Relaxed structures from a DFT study of trimethyl(pyrrolidino)silane adsorbed on dried amorphous SiO2, with strained, exposed Si and 1.4 free OH per nm²

They can include metastable forms and reference structures, such as a clean host or a free molecule. Learned potentials proposed many of the starting structures, and made any amorphous part.

A slab (C7H25NO58Si30), relaxed in r2SCAN+rVV10 with the first 34 atoms held:
121
Lattice="12.0481 0 0 -0.1842 12.0409 0 0 0 34" pbc="T T F"
H 6.495 8.504 5
H 1.397 2.37 5.221
H 5.891 4.253 5.189
H 11.44 11.547 5.236
O 0.269 11.591 5.618
O 0.771 2.226 5.933
O 8.161 3.645 6.092
H 10.633 4.226 6.212
Si 6.606 3.958 6.436
Si 6.571 8.685 6.449
Si 0.771 0.764 6.654
O 7.192 10.182 6.744
H 2.94 4.14 6.884
Si 9.444 3.98 7.027
O 5.941 2.668 7.147
O 7.549 7.546 7.092
O 5.076 8.57 7.086
O 2.237 0.405 7.21
O 6.488 5.182 7.481
O 9.145 0.083 7.704
O 11.695 0.874 7.784
O 9.067 5.368 7.81
O 3.884 10.753 7.875
O 9.703 2.679 7.951
Si 7.654 6.183 7.968
Si 7.948 10.878 8
Si 3.326 0.06 8.346
Si 10.2 1.178 8.301
Si 4.285 9.267 8.312
O 8.806 9.659 8.647
O 2.967 8.441 8.835
O 6.863 11.426 9.101
O 5.329 9.28 9.562
O 2.308 11.819 9.685
Si 2.988 4.278 8.364
O 3.076 5.873 8.53
Si 5.356 2.496 8.63
O 4.488 1.137 8.656
O 4.347 3.685 9.018
O 1.753 3.624 9.218
O 7.38 6.421 9.546
O 6.671 2.622 9.556
Si 2.87 7.036 9.601
O 10.41 1.046 9.885
Si 9.164 9.516 10.243
O 1.417 6.792 10.28
O 10.653 10.058 10.532
O 9.197 3.194 10.707
O 4.105 7.118 10.664
Si 7.114 11.612 10.688
Si 7.714 2.535 10.765
Si 1.364 3.289 10.772
O 9.025 7.996 10.778
O 11.818 3.07 10.907
O 8.068 0.965 10.957
Si 10.466 2.188 11.035
Si 7.736 7.035 10.997
Si 5.046 8.425 10.951
O 8.065 10.374 11.076
Si 2.042 0.285 11.16
O 2.123 1.922 11.249
O 0.326 11.891 11.443
O 6.454 7.893 11.527
O 1.754 4.605 11.687
O 5.829 11.796 11.669
Si 1.196 6.148 11.753
Si 11.348 10.698 11.856
O 4.287 9.361 12.021
O 6.989 3.111 12.066
O 8.056 5.914 12.119
O 11.714 6.126 12.307
O 2.824 11.629 12.268
O 10.369 1.476 12.464
O 0.268 9.525 12.459
O 1.937 7.261 12.709
O 10.171 11.164 12.864
Si 3.606 10.424 13.031
Si 6.28 0.034 13.289
Si 9.415 0.449 13.449
Si 1.193 8.566 13.376
O 7.692 11.685 13.476
Si 7.365 2.734 13.599
H 0.251 1.979 13.715
Si 8.232 5.73 13.73
O 6.159 1.585 13.877
Si 11.392 6.356 13.904
O 2.451 9.545 13.874
O 4.847 11.14 13.889
O 8.684 1.924 13.993
O 9.799 6.061 14.109
O 7.644 4.254 14.207
O 0.036 7.812 14.324
H 6.478 6.938 14.394
H 1.034 0.584 14.451
H 8.946 9.66 14.461
O 7.422 6.872 14.555
C 0.577 1.555 14.664
H 11.894 4.39 14.809
O 0.172 5.292 14.817
H 11.217 10.577 14.758
H 1.362 2.191 15.085
N 10.039 0.123 15.279
H 9.991 3.482 15.317
C 9.27 9.845 15.484
C 10.457 10.785 15.5
H 7.215 10.498 15.827
H 8.079 0.748 15.864
Si 11.243 1.402 15.894
H 9.513 8.887 15.942
C 8.837 0.059 16.218
C 10.351 2.997 16.223
C 8.203 10.627 16.265
H 10.908 10.781 16.494
H 11.019 3.678 16.76
H 9.476 2.841 16.858
H 9.164 0.388 17.207
H 8.153 10.294 17.303
H 0.637 0.004 17.393
C 11.955 0.805 17.517
H 0.435 1.657 17.956
H 11.211 0.482 18.246

A slab (C7H25NO58Si30), relaxed in r2SCAN+rVV10 with the first 34 atoms held:
121
Lattice="12.0481 0 0 -0.1842 12.0409 0 0 0 34" pbc="T T F"
H 6.495 8.504 5
H 1.397 2.37 5.221
H 5.891 4.253 5.189
H 11.44 11.547 5.236
O 0.269 11.591 5.618
O 0.771 2.226 5.933
O 8.161 3.645 6.092
H 10.633 4.226 6.212
Si 6.606 3.958 6.436
Si 6.571 8.685 6.449
Si 0.771 0.764 6.654
O 7.192 10.182 6.744
H 2.94 4.14 6.884
Si 9.444 3.98 7.027
O 5.941 2.668 7.147
O 7.549 7.546 7.092
O 5.076 8.57 7.086
O 2.237 0.405 7.21
O 6.488 5.182 7.481
O 9.145 0.083 7.704
O 11.695 0.874 7.784
O 9.067 5.368 7.81
O 3.884 10.753 7.875
O 9.703 2.679 7.951
Si 7.654 6.183 7.968
Si 7.948 10.878 8
Si 3.326 0.06 8.346
Si 10.2 1.178 8.301
Si 4.285 9.267 8.312
O 8.806 9.659 8.647
O 2.967 8.441 8.835
O 6.863 11.426 9.101
O 5.329 9.28 9.562
O 2.308 11.819 9.685
Si 2.987 4.279 8.364
O 3.074 5.873 8.532
Si 5.355 2.496 8.63
O 4.488 1.137 8.656
O 4.346 3.685 9.017
O 1.752 3.625 9.219
O 7.381 6.421 9.546
O 6.669 2.624 9.557
Si 2.87 7.037 9.603
O 10.411 1.046 9.884
Si 9.165 9.516 10.243
O 1.417 6.794 10.283
O 10.653 10.059 10.533
O 9.197 3.196 10.704
O 4.104 7.119 10.665
Si 7.115 11.613 10.688
Si 7.714 2.537 10.764
Si 1.364 3.29 10.772
O 9.025 7.997 10.778
O 11.818 3.071 10.908
O 8.068 0.966 10.955
Si 10.465 2.19 11.033
Si 7.736 7.036 10.997
Si 5.046 8.426 10.952
O 8.067 10.376 11.077
Si 2.042 0.286 11.16
O 2.123 1.922 11.248
O 0.327 11.891 11.444
O 6.455 7.895 11.526
O 1.754 4.606 11.688
O 5.832 11.797 11.671
Si 1.197 6.149 11.755
Si 11.35 10.698 11.857
O 4.287 9.364 12.021
O 6.993 3.112 12.068
O 8.055 5.916 12.12
O 11.716 6.126 12.312
O 2.825 11.631 12.269
O 10.367 1.476 12.46
O 0.27 9.524 12.459
O 1.939 7.261 12.712
O 10.174 11.166 12.866
Si 3.608 10.426 13.032
Si 6.283 0.036 13.291
Si 1.195 8.567 13.377
Si 9.419 0.451 13.451
O 7.696 11.688 13.479
Si 7.369 2.736 13.6
H 0.211 2.083 13.71
Si 8.23 5.734 13.732
O 6.163 1.587 13.878
Si 11.39 6.36 13.908
O 2.453 9.547 13.874
O 4.849 11.143 13.89
O 8.689 1.927 13.996
O 9.795 6.072 14.11
O 7.646 4.256 14.209
O 0.039 7.814 14.327
H 1.009 0.668 14.386
H 6.469 6.917 14.416
H 8.982 9.661 14.467
C 0.554 1.63 14.64
O 7.416 6.872 14.557
H 11.88 4.392 14.813
O 0.162 5.294 14.827
H 11.244 10.601 14.759
H 1.345 2.252 15.069
N 10.052 0.135 15.279
H 9.943 3.497 15.369
C 9.303 9.853 15.49
C 10.482 10.804 15.502
H 7.244 10.494 15.822
H 8.091 0.749 15.875
Si 11.243 1.43 15.889
H 9.556 8.899 15.951
C 8.855 0.062 16.223
C 10.332 3.006 16.26
C 8.228 10.628 16.267
H 10.936 10.805 16.495
H 11.003 3.691 16.786
H 9.477 2.829 16.917
H 9.185 0.389 17.212
H 0.694 0.04 17.335
H 8.174 10.293 17.304
C 12 0.824 17.488
H 0.472 1.679 17.928
H 11.277 0.474 18.228

A slab (C7H25NO58Si30), relaxed in r2SCAN+rVV10 with the first 34 atoms held:
121
Lattice="12.0481 0 0 -0.1842 12.0409 0 0 0 34" pbc="T T F"
H 6.495 8.504 5
H 1.397 2.37 5.221
H 5.891 4.253 5.189
H 11.44 11.547 5.236
O 0.269 11.591 5.618
O 0.771 2.226 5.933
O 8.161 3.645 6.092
H 10.633 4.226 6.212
Si 6.606 3.958 6.436
Si 6.571 8.685 6.449
Si 0.771 0.764 6.654
O 7.192 10.182 6.744
H 2.94 4.14 6.884
Si 9.444 3.98 7.027
O 5.941 2.668 7.147
O 7.549 7.546 7.092
O 5.076 8.57 7.086
O 2.237 0.405 7.21
O 6.488 5.182 7.481
O 9.145 0.083 7.704
O 11.695 0.874 7.784
O 9.067 5.368 7.81
O 3.884 10.753 7.875
O 9.703 2.679 7.951
Si 7.654 6.183 7.968
Si 7.948 10.878 8
Si 3.326 0.06 8.346
Si 10.2 1.178 8.301
Si 4.285 9.267 8.312
O 8.806 9.659 8.647
O 2.967 8.441 8.835
O 6.863 11.426 9.101
O 5.329 9.28 9.562
O 2.308 11.819 9.685
Si 2.987 4.277 8.366
O 3.064 5.872 8.537
Si 5.357 2.496 8.631
O 4.488 1.139 8.656
O 4.351 3.687 9.017
O 1.756 3.618 9.222
O 7.38 6.42 9.546
O 6.675 2.616 9.554
Si 2.863 7.038 9.607
O 10.404 1.046 9.887
Si 9.16 9.515 10.243
O 1.414 6.798 10.296
O 10.647 10.058 10.528
O 9.201 3.187 10.721
O 4.101 7.119 10.665
Si 7.107 11.611 10.688
Si 7.716 2.534 10.767
Si 1.365 3.287 10.776
O 9.022 7.996 10.78
O 11.82 3.063 10.909
O 8.064 0.961 10.969
Si 10.47 2.179 11.048
Si 7.734 7.034 10.998
Si 5.044 8.425 10.951
O 8.059 10.373 11.076
Si 2.039 0.287 11.156
O 2.126 1.922 11.256
O 0.319 11.898 11.414
O 6.452 7.892 11.527
O 1.756 4.605 11.689
O 5.814 11.8 11.658
Si 1.198 6.145 11.768
Si 11.355 10.7 11.845
O 4.286 9.362 12.021
O 6.986 3.117 12.063
O 8.052 5.914 12.122
O 11.722 6.118 12.34
O 2.818 11.626 12.262
O 0.297 9.532 12.42
O 10.381 1.465 12.48
O 1.939 7.258 12.725
O 10.188 11.164 12.864
Si 3.601 10.426 13.027
Si 6.264 0.038 13.279
Si 9.391 0.429 13.443
Si 1.195 8.576 13.364
O 7.671 11.671 13.462
Si 7.367 2.738 13.593
H 0.476 1.016 13.681
Si 8.227 5.734 13.733
O 6.159 1.588 13.87
Si 11.382 6.388 13.927
O 2.452 9.549 13.875
O 4.836 11.148 13.886
O 8.684 1.918 13.981
O 9.787 6.088 14.116
O 7.65 4.253 14.209
O 0.019 7.858 14.31
H 6.463 6.934 14.38
H 9.418 9.995 14.537
H 0.803 11.571 14.499
C 0.72 0.578 14.649
O 7.404 6.869 14.557
O 0.143 5.372 14.9
H 1.611 1.083 15.034
H 10.674 2.985 15.004
H 11.786 4.513 15.047
H 10.957 10.224 15.347
N 9.689 11.987 15.273
C 9.895 10.463 15.391
H 8.026 0.915 15.797
Si 11.39 0.814 15.858
H 7.252 10.602 15.929
C 10.959 2.616 15.993
C 8.738 0.247 16.263
H 11.841 3.142 16.371
H 8.945 8.974 16.62
H 10.13 2.836 16.666
C 9.197 10.034 16.666
C 7.976 10.944 16.671
H 9.159 0.753 17.135
C 11.886 0.125 17.518
H -0.051 11.117 17.461
H 9.811 10.207 17.551
H 7.476 11.004 17.638
H 0.717 0.688 17.846
H 11.127 0.229 18.294

A slab (C7H25NO58Si30), relaxed in r2SCAN+rVV10 with the first 34 atoms held:
121
Lattice="12.0481 0 0 -0.1842 12.0409 0 0 0 34" pbc="T T F"
H 6.495 8.504 5
H 1.397 2.37 5.221
H 5.891 4.253 5.189
H 11.44 11.547 5.236
O 0.269 11.591 5.618
O 0.771 2.226 5.933
O 8.161 3.645 6.092
H 10.633 4.226 6.212
Si 6.606 3.958 6.436
Si 6.571 8.685 6.449
Si 0.771 0.764 6.654
O 7.192 10.182 6.744
H 2.94 4.14 6.884
Si 9.444 3.98 7.027
O 5.941 2.668 7.147
O 7.549 7.546 7.092
O 5.076 8.57 7.086
O 2.237 0.405 7.21
O 6.488 5.182 7.481
O 9.145 0.083 7.704
O 11.695 0.874 7.784
O 9.067 5.368 7.81
O 3.884 10.753 7.875
O 9.703 2.679 7.951
Si 7.654 6.183 7.968
Si 7.948 10.878 8
Si 3.326 0.06 8.346
Si 10.2 1.178 8.301
Si 4.285 9.267 8.312
O 8.806 9.659 8.647
O 2.967 8.441 8.835
O 6.863 11.426 9.101
O 5.329 9.28 9.562
O 2.308 11.819 9.685
Si 2.985 4.276 8.365
O 3.064 5.871 8.537
Si 5.356 2.497 8.63
O 4.488 1.138 8.656
O 4.347 3.687 9.017
O 1.753 3.62 9.221
O 7.379 6.422 9.545
O 6.671 2.625 9.554
Si 2.868 7.039 9.604
O 10.409 1.045 9.884
Si 9.164 9.517 10.242
O 1.415 6.806 10.291
O 10.652 10.059 10.532
O 9.197 3.192 10.712
O 4.104 7.119 10.665
Si 7.113 11.612 10.689
Si 7.713 2.537 10.766
Si 1.361 3.284 10.773
O 9.026 7.997 10.777
O 11.816 3.068 10.904
O 8.065 0.965 10.955
Si 10.465 2.184 11.038
Si 7.74 7.033 10.996
Si 5.048 8.425 10.951
O 8.064 10.374 11.076
Si 2.042 0.282 11.162
O 2.123 1.919 11.251
O 0.33 11.881 11.447
O 6.455 7.887 11.531
O 1.753 4.605 11.686
O 5.83 11.793 11.671
Si 1.192 6.145 11.754
Si 11.348 10.692 11.859
O 4.291 9.358 12.024
O 6.984 3.113 12.065
O 8.065 5.911 12.115
O 11.716 6.122 12.323
O 2.828 11.627 12.267
O 0.27 9.508 12.447
O 10.374 1.459 12.458
O 1.94 7.239 12.733
O 10.176 11.152 12.874
Si 3.611 10.425 13.032
Si 6.285 0.035 13.292
Si 1.194 8.564 13.374
Si 9.422 0.448 13.454
O 7.696 11.684 13.478
Si 7.367 2.737 13.597
Si 8.232 5.73 13.728
H 0.202 2.303 13.787
O 6.161 1.585 13.877
Si 11.382 6.35 13.917
O 2.454 9.54 13.87
O 4.851 11.139 13.891
O 8.687 1.928 13.979
O 9.796 6.06 14.12
H 0.868 0.729 14.236
O 7.64 4.258 14.205
H 6.517 7.058 14.237
O 0.046 7.81 14.334
O 7.413 6.882 14.531
H 8.998 9.662 14.479
C 0.518 1.688 14.628
O 0.064 5.224 14.847
H 11.252 10.625 14.779
H 1.37 2.174 15.111
H 0.974 5.414 15.081
N 10.044 0.15 15.278
H 9.952 3.543 15.378
C 9.312 9.864 15.502
C 10.483 10.826 15.515
H 7.245 10.494 15.816
H 8.078 0.756 15.868
Si 11.217 1.479 15.885
H 9.569 8.916 15.972
C 8.845 0.073 16.218
C 10.279 3.026 16.275
C 8.225 10.637 16.267
H 10.93 10.838 16.51
H 10.944 3.698 16.823
H 9.403 2.834 16.898
H 9.172 0.405 17.206
H 0.686 0.076 17.311
H 8.165 10.308 17.305
C 11.988 0.854 17.474
H 0.457 1.709 17.92
H 11.272 0.495 18.215

A slab (C7H25NO58Si30), relaxed in r2SCAN+rVV10 with the first 34 atoms held:
121
Lattice="12.0481 0 0 -0.1842 12.0409 0 0 0 34" pbc="T T F"
H 6.495 8.504 5
H 1.397 2.37 5.221
H 5.891 4.253 5.189
H 11.44 11.547 5.236
O 0.269 11.591 5.618
O 0.771 2.226 5.933
O 8.161 3.645 6.092
H 10.633 4.226 6.212
Si 6.606 3.958 6.436
Si 6.571 8.685 6.449
Si 0.771 0.764 6.654
O 7.192 10.182 6.744
H 2.94 4.14 6.884
Si 9.444 3.98 7.027
O 5.941 2.668 7.147
O 7.549 7.546 7.092
O 5.076 8.57 7.086
O 2.237 0.405 7.21
O 6.488 5.182 7.481
O 9.145 0.083 7.704
O 11.695 0.874 7.784
O 9.067 5.368 7.81
O 3.884 10.753 7.875
O 9.703 2.679 7.951
Si 7.654 6.183 7.968
Si 7.948 10.878 8
Si 3.326 0.06 8.346
Si 10.2 1.178 8.301
Si 4.285 9.267 8.312
O 8.806 9.659 8.647
O 2.967 8.441 8.835
O 6.863 11.426 9.101
O 5.329 9.28 9.562
O 2.308 11.819 9.685
Si 2.977 4.294 8.35
O 3.086 5.886 8.512
Si 5.339 2.505 8.634
O 4.487 1.138 8.651
O 4.325 3.689 9.009
O 1.732 3.648 9.188
O 7.4 6.396 9.557
Si 2.866 7.038 9.594
O 6.585 2.65 9.651
O 10.459 1.075 9.87
O 1.399 6.792 10.24
Si 9.107 9.527 10.28
O 9.163 3.248 10.539
Si 1.356 3.324 10.745
O 4.092 7.122 10.665
O 10.521 10.165 10.739
Si 7.067 11.625 10.682
Si 7.728 2.522 10.761
O 9.011 7.997 10.787
O 8.107 0.942 10.858
Si 10.447 2.298 10.92
O 11.8 3.159 10.87
Si 7.741 7.003 11.022
Si 5.05 8.417 10.955
O 7.952 10.341 11.087
Si 2.023 0.291 11.16
O 2.083 1.934 11.204
O 6.452 7.864 11.523
O 0.311 11.904 11.502
O 5.789 11.927 11.646
O 1.773 4.631 11.656
Si 1.192 6.174 11.727
O 4.317 9.393 12.009
Si 11.331 10.756 12.024
O 7.218 2.977 12.198
O 8.075 5.906 12.168
O 10.2 1.595 12.333
O 11.738 6.127 12.318
O 2.823 11.644 12.258
O 1.944 7.312 12.646
O 0.207 9.552 12.59
Si 3.607 10.436 13.021
H 3.704 5.512 13.093
Si 9.328 0.526 13.236
O 10.253 11.334 13.155
Si 6.257 0.085 13.279
H 4.806 4.156 13.309
O 7.69 11.717 13.323
H 2.709 2.84 13.449
Si 1.2 8.563 13.418
Si 7.537 2.659 13.761
C 4.439 5.078 13.769
Si 8.305 5.695 13.785
H 5.273 5.779 13.837
H 0.395 2.278 13.877
Si 11.455 6.279 13.945
O 2.472 9.551 13.862
O 4.849 11.177 13.867
O 6.25 1.583 13.989
O 9.836 6.158 14.115
O 8.814 1.747 14.253
O 7.851 4.18 14.283
H 1.173 0.797 14.441
O 0.131 7.734 14.375
C 2.456 2.566 14.471
C 1.099 1.874 14.608
O 7.317 6.654 14.647
H 7.562 7.579 14.711
H 0.961 4.715 14.844
O 0.021 5.08 14.793
H 3.255 1.908 14.852
N 2.318 3.768 15.312
Si 3.751 4.794 15.474
H 2.339 6.818 15.74
C 0.64 2.229 16.042
H 11.69 2.666 16.026
H 5.266 2.95 16.175
C 3.193 6.387 16.267
H 4.003 7.12 16.258
C 1.676 3.256 16.541
C 5.043 3.958 16.538
H 5.972 4.534 16.51
H 0.617 1.356 16.695
H 1.223 4.077 17.101
H 2.413 2.761 17.19
H 2.895 6.239 17.308
H 4.735 3.875 17.582
